Relaxed structures: P63/mmc Cr2AlC(0001) on P212121 BaSiO3(001)

15 cells of Cr2AlC(0001) on 4 of BaSiO3(001), with [4-510] along [110]; the film is strained by +2.1% and −3.7% in the plane and +0.4% along its normal. The learned potential PET-MAD placed the film on the substrate, for up to three pairs of terminations. DFT then relaxed up to 6 Å on each side of the interface, with the rest of the substrate held and the rest of the film rigid, and the same atoms of each slab alone.

The interface (30 Al, 24 Ba, 30 C, 60 Cr, 72 O and 24 Si atoms), relaxed in r2SCAN+rVV10:
240
Lattice="4.5694 5.5765 0 -9.1388 11.153 0 0 0 43.2" pbc="T T F"
O -1.097 2.272 6.822
O -5.666 7.848 6.822
O -1.097 7.848 6.822
O -5.666 13.425 6.822
Ba 1.258 3.793 7.112
Ba -3.311 9.37 7.112
Ba 1.258 9.37 7.112
Ba -3.311 14.946 7.112
O -1.102 5.154 7.609
O 3.467 5.154 7.609
O -5.672 10.731 7.609
O -1.102 10.731 7.609
Si -0.798 1.128 7.879
Si -5.368 6.704 7.879
Si -0.798 6.704 7.879
Si -5.368 12.281 7.879
O 0.84 1.173 8.259
O -3.729 6.75 8.259
O 0.84 6.75 8.259
O -3.729 12.326 8.259
O -1.443 7.092 9.388
O 3.126 7.092 9.388
O -6.013 12.668 9.388
O -1.443 12.668 9.388
Si -3.067 7.233 9.707
Si 1.502 7.233 9.707
Si -7.636 12.809 9.707
Si -3.067 12.809 9.707
O 1.205 3.227 9.896
O -3.364 8.803 9.896
O 1.205 8.804 9.896
O -3.364 14.38 9.896
Ba -1.025 4.535 10.562
Ba 3.545 4.535 10.562
Ba -5.594 10.111 10.562
Ba -1.025 10.111 10.562
O -3.41 6.241 10.912
O 1.159 6.241 10.912
O -7.98 11.817 10.912
O -3.41 11.817 10.912
O -1.158 3.43 12.946
O -5.727 9.006 12.946
O -1.158 9.006 12.946
O -5.727 14.583 12.946
Ba 1.054 1.756 13.269
Ba -3.515 7.333 13.269
Ba 1.054 7.333 13.269
Ba -3.515 12.909 13.269
O -1.171 6.024 13.857
O 3.398 6.024 13.857
O -5.74 11.601 13.857
O -1.171 11.601 13.857
Si -1.471 4.471 14.12
Si 3.098 4.471 14.12
Si -6.04 10.048 14.12
Si -1.471 10.048 14.12
O -3.093 4.358 14.489
O 1.476 4.358 14.489
O -7.663 9.934 14.489
O -3.093 9.934 14.489
O -0.809 4.007 15.578
O -5.378 9.584 15.578
O -0.809 9.584 15.578
O -5.378 15.16 15.578
Si 0.814 3.893 15.947
Si -3.756 9.47 15.947
Si 0.814 9.47 15.947
Si -3.756 15.046 15.947
O 1.114 2.341 16.21
O -3.456 7.917 16.21
O 1.114 7.917 16.21
O -3.456 13.494 16.21
Ba -1.231 6.609 16.798
Ba 3.339 6.609 16.798
Ba -5.8 12.185 16.798
Ba -1.231 12.185 16.798
O -3.443 4.935 17.121
O 1.127 4.935 17.121
O -8.012 10.512 17.121
O -3.443 10.512 17.121
O -5.663 7.702 19.112
O -1.13 2.003 19.268
O -0.963 7.627 19.315
O -5.493 13.182 19.293
Ba 1.189 3.612 19.438
Ba -3.343 9.258 19.359
Ba 1.251 9.3 19.388
Ba -3.354 14.88 19.443
O -1.159 10.642 19.752
O -5.718 10.569 19.919
O -1.07 5.001 19.971
O 3.311 4.971 20.024
Si -0.814 12.134 20.19
Si -0.794 6.504 20.439
Si 3.685 6.477 20.402
Si -5.341 12.041 20.403
O -3.776 6.532 20.629
O -8.399 11.983 20.787
O -3.806 11.857 21.037
O 0.731 6.448 21.109
O -1.45 12.534 21.661
O -6.108 12.438 21.832
O -1.607 6.857 21.867
O 3.068 6.9 21.903
O -3.373 8.763 21.987
O 1.316 8.895 21.998
Si -3.222 7.173 22.069
O 1.123 2.994 22.218
Si -7.725 12.573 22.196
Si -2.99 12.663 22.242
O -3.369 14.211 22.168
Si 1.508 7.329 22.283
Ba -1.055 9.855 22.679
Ba -5.559 9.851 22.783
Ba -5.628 15.294 22.787
Ba -0.954 4.369 22.869
O -3.841 6.422 23.343
O -8.029 11.552 23.409
O -2.976 11.844 23.636
O 1.121 6.902 23.78
Al -4.164 6.598 25.185
Al -7.945 11.188 25.272
Al -2.482 11.867 25.486
Al 1.199 7.369 25.586
Al -1.57 6.971 25.912
Al -6.173 8.977 25.916
Al -3.46 9.189 25.892
Al -0.666 9.806 25.936
Al -5.344 11.518 25.907
Al -4.341 14.226 25.896
Al -0.623 2.234 25.951
Al 2.079 2.617 25.955
Al -2.476 4.424 25.966
Al 0.316 4.721 26.021
Al 3.084 5.166 25.967
Cr 1.499 5.827 27.945
Cr -5.817 7.283 27.874
Cr -3.074 7.639 27.925
Cr -0.318 8.034 27.885
Cr -2.174 10.268 27.922
Cr -3.997 12.507 27.855
Cr -0.323 0.624 27.988
Cr -2.16 2.823 27.963
Cr 0.58 3.204 28.03
Cr -3.972 5.061 27.975
Cr -1.244 5.421 28.006
Cr -7.648 9.55 27.964
Cr -4.914 9.891 27.959
Cr -6.757 12.125 27.966
Cr -5.823 14.742 27.998
C -0.014 6.445 29.023
C 2.724 6.807 29.042
C -4.598 8.278 28.993
C -1.85 8.657 28.973
C 0.885 9.038 29.016
C -6.413 10.525 29.042
C -3.677 10.904 28.988
C -0.939 11.265 28.99
C -5.497 13.112 29.005
C -2.756 13.493 28.958
C 0.897 1.603 29.08
C -0.941 3.824 29.074
C 1.806 4.22 29.064
C -2.757 6.065 29.05
C -4.586 15.731 29.052
Cr -0.627 2.222 30.14
Cr -2.456 4.451 30.126
Cr 0.298 4.843 30.132
Cr 3.038 5.208 30.124
Cr -4.292 6.695 30.088
Cr -1.532 7.075 30.096
Cr 1.2 7.44 30.103
Cr -6.103 8.897 30.085
Cr -3.362 9.281 30.084
Cr -0.639 9.654 30.081
Cr -7.923 11.142 30.132
Cr -5.175 11.523 30.09
Cr -2.45 11.897 30.062
Cr -7.002 13.74 30.131
Cr -4.262 14.1 30.087
Al -0.288 0.639 32.189
Al -2.116 2.869 32.189
Al 0.625 3.241 32.189
Al -3.944 5.1 32.189
Al -1.202 5.472 32.189
Al 1.539 5.843 32.189
Al -5.772 7.33 32.189
Al -3.03 7.702 32.189
Al -0.288 8.074 32.189
Al -7.599 9.561 32.189
Al -4.858 9.933 32.189
Al -2.116 10.305 32.189
Al -6.686 12.164 32.189
Al -3.944 12.535 32.189
Al -5.772 14.766 32.189
Cr -0.606 2.239 34.295
Cr 2.136 2.611 34.295
Cr -2.434 4.47 34.295
Cr 0.308 4.842 34.295
Cr 3.05 5.214 34.295
Cr -4.261 6.701 34.295
Cr -1.52 7.072 34.295
Cr 1.222 7.444 34.295
Cr -6.089 8.931 34.295
Cr -3.348 9.303 34.295
Cr -0.606 9.675 34.295
Cr -7.917 11.162 34.295
Cr -5.175 11.534 34.295
Cr -2.434 11.905 34.295
Cr -4.261 14.136 34.295
C 0.904 1.612 35.4
C -0.924 3.842 35.4
C 1.818 4.214 35.4
C -2.751 6.073 35.4
C -0.01 6.444 35.4
C 2.732 6.816 35.4
C -4.579 8.303 35.4
C -1.838 8.675 35.4
C 0.904 9.047 35.4
C -6.407 10.534 35.4
C -3.665 10.906 35.4
C -0.924 11.277 35.4
C -5.493 13.136 35.4
C -2.751 13.508 35.4
C -4.579 15.739 35.4
Cr -0.326 0.611 36.429
Cr -2.153 2.842 36.429
Cr 0.588 3.213 36.429
Cr -3.981 5.072 36.429
Cr -1.239 5.444 36.429
Cr 1.502 5.816 36.429
Cr -5.809 7.303 36.429
Cr -3.067 7.675 36.429
Cr -0.326 8.046 36.429
Cr -7.637 9.533 36.429
Cr -4.895 9.905 36.429
Cr -2.153 10.277 36.429
Cr -6.723 12.136 36.429
Cr -3.981 12.508 36.429
Cr -5.809 14.738 36.429

The strained slab of P63/mmc Cr2AlC(0001) alone (30 Al, 30 C and 60 Cr atoms), relaxed in r2SCAN+rVV10:
120
Lattice="4.5694 5.5765 0 -9.1388 11.153 0 0 0 24" pbc="T T F"
Al -0.671 2.191 6.777
Al 2.07 2.562 6.776
Al -2.5 4.422 6.777
Al 0.241 4.795 6.776
Al 2.986 5.164 6.777
Al -4.327 6.652 6.778
Al -1.587 7.025 6.777
Al 1.157 7.397 6.776
Al -6.155 8.883 6.777
Al -3.414 9.254 6.777
Al -0.67 9.627 6.776
Al -7.982 11.112 6.777
Al -5.242 11.485 6.777
Al -2.498 11.857 6.777
Al -4.325 14.087 6.777
Cr -0.363 0.583 8.858
Cr -2.192 2.814 8.858
Cr 0.55 3.186 8.858
Cr -4.019 5.045 8.859
Cr -1.278 5.417 8.859
Cr 1.464 5.788 8.858
Cr -5.847 7.275 8.86
Cr -3.106 7.647 8.86
Cr -0.364 8.019 8.859
Cr -7.675 9.505 8.86
Cr -4.933 9.877 8.86
Cr -2.192 10.249 8.859
Cr -6.761 12.107 8.859
Cr -4.019 12.479 8.859
Cr -5.847 14.71 8.858
C 0.866 1.58 9.938
C -0.962 3.81 9.938
C 1.78 4.182 9.938
C -2.79 6.041 9.939
C -0.048 6.412 9.938
C 2.694 6.784 9.938
C -4.617 8.271 9.939
C -1.876 8.643 9.939
C 0.866 9.015 9.938
C -6.445 10.502 9.939
C -3.704 10.874 9.939
C -0.962 11.245 9.939
C -5.531 13.104 9.939
C -2.79 13.476 9.939
C -4.618 15.707 9.938
Cr -0.647 2.203 11.017
Cr 2.094 2.575 11.017
Cr -2.475 4.434 11.017
Cr 0.267 4.806 11.017
Cr 3.008 5.177 11.017
Cr -4.303 6.664 11.018
Cr -1.561 7.036 11.017
Cr 1.181 7.408 11.017
Cr -6.131 8.895 11.018
Cr -3.389 9.267 11.018
Cr -0.647 9.638 11.017
Cr -7.959 11.126 11.017
Cr -5.217 11.497 11.017
Cr -2.475 11.869 11.017
Cr -4.303 14.1 11.017
Al -0.317 0.617 13.1
Al -2.145 2.848 13.1
Al 0.597 3.22 13.1
Al -3.973 5.078 13.1
Al -1.231 5.45 13.1
Al 1.51 5.822 13.1
Al -5.801 7.309 13.1
Al -3.059 7.681 13.1
Al -0.317 8.053 13.1
Al -7.628 9.54 13.1
Al -4.887 9.911 13.1
Al -2.145 10.283 13.1
Al -6.714 12.142 13.1
Al -3.973 12.514 13.1
Al -5.801 14.744 13.1
Cr -0.635 2.218 15.206
Cr 2.107 2.59 15.206
Cr -2.462 4.449 15.206
Cr 0.279 4.82 15.206
Cr 3.021 5.192 15.206
Cr -4.29 6.679 15.206
Cr -1.549 7.051 15.206
Cr 1.193 7.423 15.206
Cr -6.118 8.91 15.206
Cr -3.376 9.281 15.206
Cr -0.635 9.653 15.206
Cr -7.946 11.14 15.206
Cr -5.204 11.512 15.206
Cr -2.463 11.884 15.206
Cr -4.29 14.114 15.206
C 0.875 1.59 16.31
C -0.952 3.821 16.31
C 1.789 4.192 16.31
C -2.78 6.051 16.31
C -0.039 6.423 16.31
C 2.703 6.795 16.31
C -4.608 8.282 16.31
C -1.866 8.654 16.31
C 0.875 9.025 16.31
C -6.436 10.512 16.31
C -3.694 10.884 16.31
C -0.952 11.256 16.31
C -5.522 13.115 16.31
C -2.78 13.487 16.31
C -4.608 15.717 16.31
Cr -0.354 0.59 17.339
Cr -2.182 2.82 17.339
Cr 0.56 3.192 17.339
Cr -4.01 5.051 17.339
Cr -1.268 5.423 17.339
Cr 1.474 5.794 17.339
Cr -5.838 7.281 17.339
Cr -3.096 7.653 17.339
Cr -0.354 8.025 17.339
Cr -7.665 9.512 17.339
Cr -4.924 9.884 17.339
Cr -2.182 10.255 17.339
Cr -6.752 12.114 17.339
Cr -4.01 12.486 17.339
Cr -5.838 14.717 17.339

The interface (30 Al, 24 Ba, 30 C, 60 Cr, 72 O and 24 Si atoms), relaxed in r2SCAN+rVV10:
240
Lattice="4.5694 5.5765 0 -9.1388 11.153 0 0 0 43.2" pbc="T T F"
O -1.097 2.272 6.938
O -5.666 7.848 6.938
O -1.097 7.848 6.938
O -5.666 13.425 6.938
Ba 1.258 3.793 7.228
Ba -3.311 9.37 7.228
Ba 1.258 9.37 7.228
Ba -3.311 14.946 7.228
O -1.102 5.154 7.725
O 3.467 5.154 7.725
O -5.672 10.731 7.725
O -1.102 10.731 7.725
Si -0.798 1.128 7.995
Si -5.368 6.704 7.995
Si -0.798 6.704 7.995
Si -5.368 12.281 7.995
O 0.84 1.173 8.375
O -3.729 6.75 8.375
O 0.84 6.75 8.375
O -3.729 12.326 8.375
O -1.443 7.092 9.504
O 3.126 7.092 9.504
O -6.013 12.668 9.504
O -1.443 12.668 9.504
Si -3.067 7.233 9.823
Si 1.502 7.233 9.823
Si -7.636 12.809 9.823
Si -3.067 12.809 9.823
O 1.205 3.227 10.012
O -3.364 8.803 10.012
O 1.205 8.804 10.012
O -3.364 14.38 10.012
Ba -1.025 4.535 10.678
Ba 3.545 4.535 10.678
Ba -5.594 10.111 10.678
Ba -1.025 10.111 10.678
O -3.41 6.241 11.027
O 1.159 6.241 11.027
O -7.98 11.817 11.027
O -3.41 11.817 11.027
O -1.158 3.43 13.062
O -5.727 9.006 13.062
O -1.158 9.006 13.062
O -5.727 14.583 13.062
Ba 1.054 1.756 13.385
Ba -3.515 7.333 13.385
Ba 1.054 7.333 13.385
Ba -3.515 12.909 13.385
O -1.171 6.024 13.973
O 3.398 6.024 13.973
O -5.74 11.601 13.973
O -1.171 11.601 13.973
Si -1.471 4.471 14.236
Si 3.098 4.471 14.236
Si -6.04 10.048 14.236
Si -1.471 10.048 14.236
O -3.093 4.358 14.604
O 1.476 4.358 14.604
O -7.663 9.934 14.604
O -3.093 9.934 14.604
O -0.809 4.007 15.694
O -5.378 9.584 15.694
O -0.809 9.584 15.694
O -5.378 15.16 15.694
Si 0.814 3.893 16.063
Si -3.756 9.47 16.063
Si 0.814 9.47 16.063
Si -3.756 15.046 16.063
O 1.114 2.341 16.326
O -3.456 7.917 16.326
O 1.114 7.917 16.326
O -3.456 13.494 16.326
Ba -1.231 6.609 16.913
Ba 3.339 6.609 16.913
Ba -5.8 12.185 16.913
Ba -1.231 12.185 16.913
O -3.443 4.935 17.236
O 1.127 4.935 17.236
O -8.012 10.512 17.236
O -3.443 10.512 17.236
O -1.105 2.121 19.313
Ba 1.243 3.556 19.437
O -5.577 7.566 19.447
O -1.244 7.608 19.352
O -5.43 13.208 19.363
Ba -3.394 9.238 19.54
Ba 1.313 9.393 19.556
Ba -3.339 14.888 19.553
O -5.711 10.599 19.913
O 3.247 5.079 19.951
O -1.17 10.513 20.004
O -0.893 5.075 20.179
Si 3.675 6.545 20.409
Si -0.814 6.634 20.544
Si -5.32 12.046 20.458
Si -0.823 11.981 20.529
O -8.422 11.954 20.815
O 0.7 7.131 21.022
O -3.828 6.19 21.108
O -3.812 11.835 21.142
O 3.052 6.981 21.891
O -6.117 12.431 21.854
O -1.575 6.864 22.023
O -1.509 12.329 22.007
O 1.174 3.045 22.058
O -3.511 8.575 22.213
Si -7.729 12.623 22.196
O -3.364 14.218 22.209
Si -3.184 7.023 22.415
Si -3.081 12.658 22.404
Si 1.505 7.121 22.493
Ba 3.443 4.214 22.765
Ba -1.027 9.64 22.818
Ba -0.889 4.239 22.886
Ba -5.642 9.913 22.917
O 1.354 8.56 23.187
O 1.125 5.853 23.367
O -8.082 11.756 23.487
O -3.488 6.254 23.829
O -3.349 12.003 23.872
Cr 0.801 5.908 25.477
Cr 1.622 8.562 25.481
Cr -7.547 12.222 25.525
Cr -2.111 5.665 25.578
Cr 3.525 6.295 25.644
Cr -3.803 7.718 25.569
Cr -1.145 8.164 25.63
Cr -2.972 10.505 25.569
Cr -0.119 10.846 25.616
Cr -4.652 12.578 25.573
Cr -2.093 12.96 25.607
Cr -0.144 3.285 25.66
Cr 2.56 3.683 25.671
Cr -5.708 9.98 25.695
Cr -3.831 15.216 25.692
C -1.714 3.99 26.528
C -0.735 6.541 26.538
C 1.961 6.954 26.544
C 1.044 4.36 26.627
C -5.339 8.362 26.597
C -2.638 8.842 26.564
C 0.126 9.181 26.576
C -1.688 11.393 26.639
C -6.24 13.197 26.553
C 0.154 1.708 26.681
C 3.784 4.691 26.696
C -3.526 6.212 26.743
C -7.197 10.679 26.669
C -4.45 11.018 26.682
C -3.536 13.605 26.7
Cr -1.418 2.379 27.696
Cr 1.383 2.716 27.724
Cr -3.198 4.554 27.705
Cr -0.492 4.971 27.661
Cr 2.251 5.354 27.719
Cr -5.058 6.822 27.749
Cr -2.262 7.214 27.726
Cr 0.456 7.551 27.654
Cr -4.121 9.388 27.7
Cr -1.394 9.792 27.693
Cr -5.965 11.66 27.724
Cr -5.058 14.206 27.741
Cr -6.848 9.026 27.753
Cr -8.697 11.274 27.765
Cr -3.212 12.001 27.78
Al -0.138 3.383 29.791
Al 2.606 3.753 29.815
Al -1.956 5.595 29.801
Al 0.762 5.983 29.792
Al 3.508 6.365 29.81
Al -3.783 7.831 29.811
Al -1.031 8.205 29.803
Al 1.692 8.567 29.801
Al -5.607 10.063 29.817
Al -2.866 10.411 29.812
Al -0.131 10.796 29.808
Al -7.44 12.3 29.822
Al -4.711 12.662 29.828
Al -1.956 13.033 29.833
Al -3.79 15.257 29.821
Cr -1.38 2.35 31.895
Cr 1.361 2.722 31.895
Cr -3.208 4.58 31.895
Cr -0.466 4.952 31.895
Cr 2.275 5.324 31.895
Cr -5.036 6.811 31.895
Cr -2.294 7.183 31.895
Cr 0.447 7.555 31.895
Cr -6.864 9.042 31.895
Cr -4.122 9.414 31.895
Cr -1.38 9.785 31.895
Cr -8.691 11.272 31.895
Cr -5.95 11.644 31.895
Cr -3.208 12.016 31.895
Cr -5.036 14.246 31.895
C 0.132 1.722 32.984
C -1.696 3.952 32.984
C 1.046 4.324 32.984
C 3.788 4.696 32.984
C -3.524 6.183 32.984
C -0.782 6.554 32.984
C 1.96 6.926 32.984
C -5.351 8.413 32.984
C -2.61 8.785 32.984
C 0.132 9.157 32.984
C -7.179 10.644 32.984
C -4.438 11.016 32.984
C -1.696 11.387 32.984
C -6.265 13.246 32.984
C -3.524 13.618 32.984
Cr -0.183 3.326 34.05
Cr 2.559 3.698 34.05
Cr -2.011 5.557 34.05
Cr 0.731 5.929 34.05
Cr 3.472 6.3 34.05
Cr -3.839 7.787 34.05
Cr -1.097 8.159 34.05
Cr 1.645 8.531 34.05
Cr -5.666 10.018 34.05
Cr -2.925 10.39 34.05
Cr -0.183 10.761 34.05
Cr -7.494 12.249 34.05
Cr -4.752 12.62 34.05
Cr -2.011 12.992 34.05
Cr -3.839 15.223 34.05
Al -1.405 2.329 36.225
Al 1.336 2.701 36.225
Al -3.233 4.559 36.225
Al -0.492 4.931 36.225
Al 2.25 5.303 36.225
Al -5.061 6.79 36.225
Al -2.319 7.162 36.225
Al 0.422 7.533 36.225
Al -6.889 9.021 36.225
Al -4.147 9.392 36.225
Al -1.406 9.764 36.225
Al -8.717 11.251 36.225
Al -5.975 11.623 36.225
Al -3.233 11.995 36.225
Al -5.061 14.225 36.225

The strained slab of P63/mmc Cr2AlC(0001) alone (30 Al, 30 C and 60 Cr atoms), relaxed in r2SCAN+rVV10:
120
Lattice="4.5694 5.5765 0 -9.1388 11.153 0 0 0 24" pbc="T T F"
Cr -0.185 3.318 6.72
Cr 2.557 3.69 6.72
Cr -2.013 5.549 6.72
Cr 0.729 5.921 6.72
Cr 3.47 6.293 6.72
Cr -3.84 7.779 6.72
Cr -1.099 8.151 6.72
Cr 1.643 8.523 6.72
Cr -5.668 10.011 6.72
Cr -2.926 10.382 6.72
Cr -0.185 10.754 6.72
Cr -7.496 12.241 6.72
Cr -4.755 12.613 6.72
Cr -2.012 12.984 6.72
Cr -3.84 15.215 6.72
C 0.13 1.716 7.736
C -1.697 3.946 7.736
C 1.044 4.318 7.736
C 3.786 4.69 7.736
C -3.525 6.177 7.737
C -0.784 6.549 7.736
C 1.958 6.92 7.736
C -5.353 8.408 7.736
C -2.611 8.779 7.736
C 0.13 9.151 7.736
C -7.181 10.638 7.736
C -4.439 11.01 7.736
C -1.697 11.382 7.737
C -6.267 13.241 7.737
C -3.525 13.612 7.736
Cr -1.386 2.338 8.836
Cr 1.355 2.71 8.836
Cr -3.214 4.568 8.836
Cr -0.472 4.94 8.836
Cr 2.269 5.312 8.836
Cr -5.042 6.799 8.836
Cr -2.3 7.171 8.836
Cr 0.441 7.543 8.836
Cr -6.87 9.029 8.836
Cr -4.128 9.401 8.836
Cr -1.386 9.773 8.836
Cr -8.697 11.26 8.836
Cr -5.955 11.632 8.836
Cr -3.214 12.004 8.836
Cr -5.042 14.234 8.836
Al -0.135 3.358 10.924
Al 2.607 3.73 10.924
Al -1.963 5.589 10.924
Al 0.779 5.961 10.924
Al 3.52 6.333 10.924
Al -3.791 7.82 10.924
Al -1.049 8.191 10.924
Al 1.693 8.563 10.924
Al -5.618 10.05 10.924
Al -2.877 10.422 10.924
Al -0.135 10.794 10.924
Al -7.446 12.281 10.924
Al -4.705 12.653 10.924
Al -1.963 13.024 10.924
Al -3.791 15.255 10.924
Cr -1.382 2.34 13.006
Cr 1.359 2.712 13.006
Cr -3.21 4.571 13.006
Cr -0.468 4.942 13.006
Cr 2.273 5.314 13.006
Cr -5.038 6.801 13.006
Cr -2.296 7.173 13.006
Cr 0.446 7.545 13.006
Cr -6.865 9.032 13.006
Cr -4.124 9.404 13.006
Cr -1.382 9.775 13.006
Cr -8.693 11.262 13.006
Cr -5.952 11.634 13.006
Cr -3.21 12.006 13.006
Cr -5.038 14.237 13.006
C 0.13 1.712 14.095
C -1.698 3.942 14.095
C 1.044 4.314 14.095
C 3.786 4.686 14.095
C -3.526 6.173 14.095
C -0.784 6.545 14.095
C 1.958 6.916 14.095
C -5.353 8.403 14.095
C -2.612 8.775 14.095
C 0.13 9.147 14.095
C -7.181 10.634 14.095
C -4.439 11.006 14.095
C -1.698 11.377 14.095
C -6.267 13.236 14.095
C -3.526 13.608 14.095
Cr -0.185 3.316 15.161
Cr 2.557 3.688 15.161
Cr -2.013 5.547 15.161
Cr 0.729 5.919 15.161
Cr 3.47 6.29 15.161
Cr -3.841 7.778 15.161
Cr -1.099 8.149 15.161
Cr 1.643 8.521 15.161
Cr -5.668 10.008 15.161
Cr -2.927 10.38 15.161
Cr -0.185 10.752 15.161
Cr -7.496 12.239 15.161
Cr -4.754 12.61 15.161
Cr -2.013 12.982 15.161
Cr -3.841 15.213 15.161
Al -1.407 2.319 17.335
Al 1.334 2.691 17.335
Al -3.235 4.549 17.335
Al -0.494 4.921 17.335
Al 2.248 5.293 17.335
Al -5.063 6.78 17.335
Al -2.321 7.152 17.335
Al 0.42 7.524 17.335
Al -6.891 9.011 17.335
Al -4.149 9.382 17.335
Al -1.407 9.754 17.335
Al -8.719 11.241 17.335
Al -5.977 11.613 17.335
Al -3.235 11.985 17.335
Al -5.063 14.215 17.335
